Relaxed surfaces of MnN (F-43m)

Miller indices refer to the conventional cell with roughly a = 4.2 Å. A slab's termination, or an adsorbate's site, needn't be the most stable one. Unless it was free, the lattice is the bulk crystal's, which may come from another functional.

A (111) slab (6 Mn and 6 N atoms), relaxed in PBEsol with the first 4 atoms held:
12
Lattice="2.9714 0 0 -1.4857 2.5733 0 0 0 27.0172" pbc="T T F"
N 0 1.716 11.992
Mn 1.486 0.858 12.599
N 1.486 0.858 14.418
Mn 0 0 15.025
N 1.486 0.858 7.189
Mn 0 0 7.74
N 0 0 9.542
Mn 0 1.716 10.174
N 0 0 16.861
Mn 0 1.716 17.355
N 0 1.716 19.346
Mn 1.486 0.858 19.403

A (331) slab (11 Mn and 11 N atoms), relaxed in PBEsol with the first 8 atoms held:
22
Lattice="2.9714 0 0 1.4857 6.476 0 0 0 24.1615" pbc="T T F"
Mn 2.971 0.682 10.273
N 2.971 4.09 10.996
Mn 1.486 3.068 11.237
N 0 0 11.96
Mn 2.971 5.453 12.201
N 1.486 2.386 12.924
Mn 2.971 1.363 13.165
N 2.971 4.772 13.888
N 1.486 1.076 7.107
Mn 2.971 0.424 7.752
N 2.971 3.365 8.136
Mn 1.486 2.425 8.388
N 1.486 5.711 9.074
Mn 2.971 4.713 9.284
N 1.486 1.698 10.056
Mn 1.486 3.78 14.057
N 2.971 0.667 14.895
Mn 2.971 6.167 15.051
Mn 2.971 2.295 15.568
N 1.486 3.138 15.932
Mn 1.486 4.769 16.584
N 2.971 5.645 16.851

A (110) slab (7 Mn and 7 N atoms), relaxed in PBEsol:
14
Lattice="2.9714 0 0 0 4.2022 0 0 0 23.1942" pbc="T T F"
N 1.486 1.108 7.087
Mn 0 0.362 7.6
N 0 3.097 8.581
Mn 1.486 2.084 8.686
N 1.486 0.948 10.099
Mn 0 4.113 10.154
Mn 1.486 1.979 11.597
N 0 2.969 11.597
Mn 0 4.113 13.04
N 1.486 0.948 13.096
Mn 1.486 2.084 14.508
N 0 3.097 14.613
Mn 0 0.362 15.594
N 1.486 1.108 16.108
